Relaxed structures: P63/mmc PtSb(10-11) on Fddd TiGe2(010)

4 cells of PtSb(10-11) on 5 of TiGe2(010), with [1-210] along [30-1]; the film is strained by +4.6% and −4.5% in the plane and +0.5% along its normal. The learned potential PET-MAD placed the film on the substrate, for up to three pairs of terminations. DFT then relaxed up to 6 Å on each side of the interface, with the rest of the substrate held and the rest of the film rigid, and the same atoms of each slab alone.

The interface (60 Ge, 32 Pt, 32 Sb and 30 Ti atoms), relaxed in r2SCAN+rVV10:
154
Lattice="7.5235 4.3698 0 -10.0313 8.7395 0 0 0 38.4" pbc="T T F"
Ge -1.242 2.191 7.397
Ge 3.774 2.191 7.397
Ge -3.75 6.561 7.397
Ge 1.266 6.561 7.397
Ge -1.242 10.931 7.397
Ti -2.502 4.371 8.112
Ti 2.514 4.371 8.112
Ti -10.025 8.741 8.112
Ti -5.01 8.741 8.112
Ti 0.006 8.741 8.112
Ge 1.263 2.184 8.608
Ge -6.26 6.554 8.608
Ge -1.245 6.554 8.608
Ge 3.771 6.554 8.608
Ge -3.752 10.924 8.608
Ge 0.004 4.365 9.219
Ge 5.019 4.365 9.219
Ge -7.52 8.735 9.219
Ge -2.504 8.735 9.219
Ge 2.512 8.735 9.219
Ti -1.254 2.184 10.166
Ti 3.761 2.184 10.166
Ti -3.762 6.554 10.166
Ti 1.254 6.554 10.166
Ti -1.254 10.924 10.166
Ge -2.506 4.37 10.839
Ge 2.51 4.37 10.839
Ge -10.029 8.739 10.839
Ge -5.013 8.739 10.839
Ge 0.002 8.739 10.839
Ge 1.251 2.185 11.48
Ge -6.272 6.555 11.48
Ge -1.256 6.555 11.48
Ge 3.759 6.555 11.48
Ge -3.764 10.925 11.48
Ti -5.016 4.372 12.204
Ti 0 4.372 12.204
Ti 5.015 4.372 12.204
Ti -7.524 8.742 12.204
Ti -2.508 8.742 12.204
Ge -1.254 2.185 12.938
Ge 3.762 2.185 12.938
Ge -3.762 6.555 12.938
Ge 1.254 6.555 12.938
Ge -1.254 10.924 12.938
Ge 0 0 13.667
Ge -2.508 4.37 13.667
Ge 2.508 4.37 13.667
Ge -5.016 8.739 13.667
Ge 0 8.739 13.667
Ti 1.242 2.191 14.389
Ti -6.273 6.556 14.447
Ti -1.253 6.552 14.401
Ti 3.766 6.56 14.405
Ti -3.767 10.929 14.39
Ge -5.013 4.367 15.046
Ge -7.529 8.752 15.018
Ge 0.005 4.382 15.106
Ge 5.015 4.378 15.096
Ge -2.508 8.74 15.115
Ge -1.246 2.202 15.812
Ge 3.765 2.207 15.795
Ge 1.247 6.547 15.838
Ge -3.772 6.566 15.847
Ge -1.262 10.914 15.826
Ti 7.507 4.361 16.523
Ti 0.016 8.741 16.539
Ti -5.051 8.753 16.534
Ti -2.5 4.39 16.556
Ti 2.511 4.382 16.585
Ge 1.238 2.211 17.228
Ge -1.267 6.566 17.335
Ge 3.785 6.568 17.271
Ge -3.77 10.906 17.32
Ge -6.282 6.563 17.372
Ge -5.002 4.407 17.83
Ge -7.562 8.723 17.754
Ge 5.023 4.368 18.034
Ge -2.583 8.745 17.965
Ge 0.05 4.392 18.144
Ti -1.205 2.182 18.564
Ti 3.691 2.177 18.582
Ti 1.356 6.605 18.635
Ti -3.786 6.554 18.686
Ti -1.277 10.901 18.655
Ge 0.064 0.044 19.315
Ge -0.135 8.591 19.333
Ge -2.586 4.257 19.405
Ge 2.707 4.513 19.401
Ge -5.16 8.698 19.508
Pt -3.877 11.066 19.901
Pt -1.078 6.281 19.957
Pt -7.633 9.076 20.191
Pt 2.542 8.486 20.305
Pt -0.805 3.637 21.213
Sb 5.655 5.429 21.227
Sb 1.794 2.725 21.321
Sb -2.948 7.509 21.439
Pt 2.974 5.857 21.531
Sb 0.67 9.774 21.692
Pt -2.272 10.052 21.91
Pt -6.033 7.92 22.038
Sb 0.398 5.982 22.085
Sb -4.94 10.338 22.174
Sb -3.295 3.8 22.279
Sb -8.82 8.078 22.267
Pt 3.623 3.584 23.104
Pt -0.083 1.485 23.161
Pt -4.382 6.086 23.198
Pt -0.764 8.189 23.286
Sb 2.889 5.739 24.545
Sb -0.839 3.554 24.696
Sb -5.857 7.946 24.7
Sb -2.122 10.132 24.686
Pt 0.16 6.151 24.816
Pt -3.62 4.048 24.916
Pt -8.609 8.489 24.909
Pt -4.829 10.693 24.88
Sb -2.498 6.601 25.048
Sb 2.456 2.2 25.083
Sb 6.189 4.408 25.058
Sb 1.239 8.744 25.09
Pt 1.25 4.248 26.358
Pt 5.012 6.433 26.358
Pt -3.765 8.618 26.358
Pt -0.004 10.803 26.358
Sb -3.669 4.067 27.726
Sb 0.092 6.252 27.726
Sb -8.685 8.437 27.726
Sb -4.923 10.622 27.726
Pt 2.372 2.286 27.899
Pt 6.134 4.471 27.899
Pt -2.643 6.656 27.899
Pt 1.118 8.841 27.899
Sb -0.352 2.661 28.049
Sb 3.409 4.846 28.049
Sb -5.368 7.031 28.049
Sb -1.606 9.216 28.049
Pt -1.531 4.686 29.42
Pt 2.231 6.871 29.42
Pt -6.546 9.056 29.42
Pt -2.784 11.241 29.42
Sb 2.306 2.373 30.716
Pt -0.331 2.578 30.69
Sb 6.068 4.558 30.716
Pt 3.431 4.763 30.69
Sb -2.709 6.743 30.716
Pt -5.346 6.948 30.69
Sb 1.052 8.928 30.716
Pt -1.585 9.133 30.69
Sb -3.061 2.971 31.079
Sb 0.701 5.156 31.079
Sb -8.076 7.341 31.079
Sb -4.314 9.525 31.079

The strained slab of P63/mmc PtSb(10-11) alone (32 Pt and 32 Sb atoms), relaxed in r2SCAN+rVV10:
64
Lattice="7.5235 4.3698 0 -10.0313 8.7395 0 0 0 24" pbc="T T F"
Pt -1.904 5.777 6.826
Pt 1.857 7.962 6.826
Pt -7.27 9.952 6.851
Pt -3.509 12.137 6.851
Sb 1.935 3.509 7.478
Sb 5.696 5.695 7.478
Sb -3.447 7.654 7.493
Sb 0.315 9.839 7.493
Pt -0.633 3.707 8.02
Sb -3.426 4.071 8.002
Pt 3.128 5.892 8.02
Sb 0.336 6.256 8.003
Pt -6.11 7.802 8.024
Sb -8.793 8.227 8.009
Pt -2.348 9.987 8.024
Sb -5.032 10.412 8.009
Pt 0.046 1.502 9.464
Pt 3.808 3.687 9.464
Pt -4.536 6.118 9.466
Pt -0.774 8.303 9.466
Sb -0.844 3.662 10.721
Sb 2.918 5.846 10.721
Sb -5.95 7.974 10.724
Sb -2.189 10.159 10.724
Pt -3.514 4.027 10.832
Pt 0.248 6.212 10.832
Pt -8.693 8.299 10.822
Pt -4.931 10.484 10.822
Sb 2.324 2.136 11.068
Sb 6.086 4.321 11.068
Sb -2.458 6.634 11.072
Sb 1.304 8.819 11.072
Pt 1.26 4.256 12.384
Pt 5.022 6.441 12.384
Pt -3.755 8.626 12.384
Pt 0.006 10.81 12.384
Sb -3.659 4.075 13.752
Sb 0.102 6.26 13.752
Sb -8.675 8.445 13.752
Sb -4.913 10.63 13.752
Pt 2.382 2.294 13.926
Pt 6.144 4.479 13.926
Pt -2.634 6.664 13.926
Pt 1.128 8.849 13.926
Sb -0.342 2.669 14.075
Sb 3.419 4.854 14.075
Sb -5.358 7.039 14.075
Sb -1.596 9.224 14.075
Pt -1.521 4.694 15.446
Pt 2.241 6.879 15.446
Pt -6.536 9.064 15.446
Pt -2.775 11.248 15.446
Sb 2.316 2.381 16.743
Pt -0.321 2.586 16.717
Sb 6.078 4.566 16.743
Pt 3.441 4.771 16.717
Sb -2.7 6.751 16.743
Pt -5.336 6.955 16.717
Sb 1.062 8.935 16.743
Pt -1.575 9.14 16.717
Sb -3.051 2.979 17.105
Sb 0.711 5.164 17.105
Sb -8.066 7.348 17.105
Sb -4.305 9.533 17.105

The interface (60 Ge, 32 Pt, 32 Sb and 30 Ti atoms), relaxed in r2SCAN+rVV10:
154
Lattice="7.5235 4.3698 0 -10.0313 8.7395 0 0 0 38.4" pbc="T T F"
Ge -1.242 2.191 7.221
Ge 3.774 2.191 7.221
Ge -3.75 6.561 7.221
Ge 1.266 6.561 7.221
Ge -1.242 10.931 7.221
Ti -2.502 4.371 7.935
Ti 2.514 4.371 7.935
Ti -10.025 8.741 7.935
Ti -5.01 8.741 7.935
Ti 0.006 8.741 7.935
Ge 1.263 2.184 8.432
Ge -6.26 6.554 8.432
Ge -1.245 6.554 8.432
Ge 3.771 6.554 8.432
Ge -3.752 10.924 8.432
Ge 0.004 4.365 9.042
Ge 5.019 4.365 9.042
Ge -7.52 8.735 9.042
Ge -2.504 8.735 9.042
Ge 2.512 8.735 9.042
Ti -1.254 2.184 9.99
Ti 3.761 2.184 9.99
Ti -3.762 6.554 9.99
Ti 1.254 6.554 9.99
Ti -1.254 10.924 9.99
Ge -2.506 4.37 10.662
Ge 2.51 4.37 10.662
Ge -10.029 8.739 10.662
Ge -5.013 8.739 10.662
Ge 0.002 8.739 10.662
Ge 1.251 2.185 11.303
Ge -6.272 6.555 11.303
Ge -1.256 6.555 11.303
Ge 3.759 6.555 11.303
Ge -3.764 10.925 11.303
Ti -5.016 4.372 12.027
Ti 0 4.372 12.027
Ti 5.015 4.372 12.027
Ti -7.524 8.742 12.027
Ti -2.508 8.742 12.027
Ge -1.254 2.185 12.761
Ge 3.762 2.185 12.761
Ge -3.762 6.555 12.761
Ge 1.254 6.555 12.761
Ge -1.254 10.924 12.761
Ge 0 0 13.49
Ge -2.508 4.37 13.49
Ge 2.508 4.37 13.49
Ge -5.016 8.739 13.49
Ge 0 8.739 13.49
Ti 1.247 2.186 14.248
Ti -6.269 6.557 14.237
Ti -1.253 6.561 14.24
Ti 3.759 6.559 14.246
Ti -3.772 10.932 14.24
Ge -5.01 4.381 14.943
Ge 5.011 4.378 14.938
Ge -7.524 8.742 14.926
Ge -0.001 4.376 14.961
Ge -2.499 8.753 14.953
Ge 3.736 2.187 15.602
Ge -3.742 6.577 15.617
Ge 1.272 6.563 15.629
Ge -1.249 10.933 15.62
Ge -1.266 2.186 15.655
Ti 0.012 0.015 16.346
Ti -2.5 4.395 16.328
Ti -5.015 8.759 16.29
Ti 2.496 4.36 16.38
Ti 0.009 8.739 16.369
Ge 1.242 2.185 17.146
Ge -6.268 6.593 17.114
Ge -1.239 6.577 17.116
Ge 3.764 6.578 17.135
Ge -3.782 10.917 17.114
Ge -4.908 4.401 17.779
Ge 0.022 4.375 17.77
Ge 4.869 4.384 17.797
Ge -7.564 8.76 17.869
Ge -2.478 8.757 17.857
Ti -3.724 6.61 18.408
Ti 1.27 6.588 18.431
Ti -6.284 10.888 18.367
Ti -1.262 10.956 18.37
Ti -1.266 2.182 18.483
Ge -2.386 4.475 19.048
Ge -5.045 8.664 18.953
Ge -2.869 12.864 18.969
Ge 0.295 9.078 19.076
Ge 2.532 4.391 19.237
Pt -2.532 6.292 20.892
Sb -8.407 7.945 20.933
Sb -4.808 10.47 20.938
Pt 2.679 2.538 20.96
Sb 0.177 5.952 20.955
Sb 0.037 2.737 21.088
Sb -3.673 3.573 21.21
Sb -5.184 6.633 21.208
Pt 6.678 4.671 21.302
Pt 1.177 8.519 21.274
Sb -1.591 8.76 21.324
Sb 4.01 4.91 21.483
Pt -6.342 8.808 22.419
Pt -2.672 10.93 22.499
Pt -1.477 4.391 22.69
Pt 2.095 6.434 22.832
Sb 2.481 2.064 23.78
Sb -2.654 6.43 23.879
Pt -0.221 2.371 23.96
Sb 6.292 4.184 23.966
Sb 1.09 8.618 23.999
Pt 3.606 4.656 24.135
Pt -5.347 6.839 24.103
Pt -1.623 9.005 24.137
Sb -8.042 7.174 24.335
Sb -4.332 9.351 24.325
Sb -2.953 2.802 24.43
Sb 0.689 4.89 24.433
Pt 0.849 0.514 25.595
Pt 4.496 2.612 25.602
Pt -4.247 4.851 25.594
Pt -0.542 6.997 25.596
Sb -0.397 2.523 26.953
Sb 3.365 4.707 26.953
Sb -5.413 6.892 26.953
Sb -1.651 9.077 26.953
Pt -3.128 2.913 27.176
Pt 0.633 5.098 27.176
Pt -8.144 7.282 27.176
Pt -4.382 9.467 27.176
Sb -2.091 5.471 27.327
Sb 1.67 7.656 27.327
Sb -7.107 9.841 27.327
Sb -3.345 12.026 27.327
Pt 1.76 3.118 28.641
Pt 5.522 5.303 28.641
Pt -3.255 7.488 28.641
Pt 0.507 9.673 28.641
Sb -3.161 2.958 30.006
Sb 0.601 5.143 30.006
Sb -8.177 7.328 30.006
Sb -4.415 9.513 30.006
Pt -2.131 5.53 30.098
Pt 1.631 7.715 30.098
Pt -7.146 9.9 30.098
Pt -3.385 12.085 30.098
Sb 0.244 1.384 30.494
Sb 4.006 3.569 30.494
Sb -4.772 5.754 30.494
Sb -1.01 7.939 30.494
Pt -0.941 3.453 31.255
Pt 2.821 5.638 31.255
Pt -5.957 7.823 31.255
Pt -2.195 10.008 31.255

The strained slab of P63/mmc PtSb(10-11) alone (32 Pt and 32 Sb atoms), relaxed in r2SCAN+rVV10:
64
Lattice="7.5235 4.3698 0 -10.0313 8.7395 0 0 0 24" pbc="T T F"
Sb -3.68 3.985 6.85
Sb 0.081 6.17 6.85
Sb -8.696 8.354 6.85
Sb -4.934 10.539 6.85
Sb -0.261 2.378 7.164
Sb 3.5 4.563 7.164
Sb -5.278 6.747 7.164
Sb -1.516 8.932 7.164
Pt 2.38 2.158 7.295
Pt 6.142 4.343 7.295
Pt -2.637 6.527 7.295
Pt 1.125 8.712 7.295
Pt -1.413 4.419 8.508
Pt 2.349 6.604 8.508
Pt -6.43 8.787 8.508
Pt -2.669 10.972 8.508
Sb 2.439 2.029 9.934
Sb 6.201 4.214 9.934
Sb -2.576 6.399 9.934
Sb 1.186 8.584 9.934
Pt -0.285 2.401 9.974
Pt 3.477 4.586 9.974
Pt -5.301 6.771 9.974
Pt -1.539 8.956 9.974
Sb -3.017 2.818 10.174
Sb 0.745 5.003 10.174
Sb -8.033 7.188 10.174
Sb -4.271 9.373 10.174
Pt 0.823 0.48 11.563
Pt 4.585 2.664 11.563
Pt -4.192 4.85 11.563
Pt -0.43 7.034 11.563
Sb -0.348 2.531 12.862
Sb 3.414 4.716 12.862
Sb -5.363 6.901 12.862
Sb -1.602 9.085 12.862
Pt -3.079 2.921 13.085
Pt 0.682 5.106 13.085
Pt -8.095 7.291 13.085
Pt -4.333 9.476 13.085
Sb -2.042 5.479 13.236
Sb 1.719 7.664 13.236
Sb -7.058 9.849 13.236
Sb -3.296 12.034 13.236
Pt 1.81 3.126 14.55
Pt 5.571 5.311 14.55
Pt -3.206 7.496 14.55
Pt 0.556 9.681 14.55
Sb -3.112 2.966 15.915
Sb 0.65 5.151 15.915
Sb -8.128 7.336 15.915
Sb -4.366 9.521 15.915
Pt -2.082 5.538 16.007
Pt 1.68 7.723 16.007
Pt -7.097 9.908 16.007
Pt -3.336 12.093 16.007
Sb 0.293 1.392 16.402
Sb 4.055 3.577 16.402
Sb -4.723 5.762 16.402
Sb -0.961 7.947 16.402
Pt -0.892 3.461 17.164
Pt 2.87 5.646 17.164
Pt -5.908 7.831 17.164
Pt -2.146 10.016 17.164
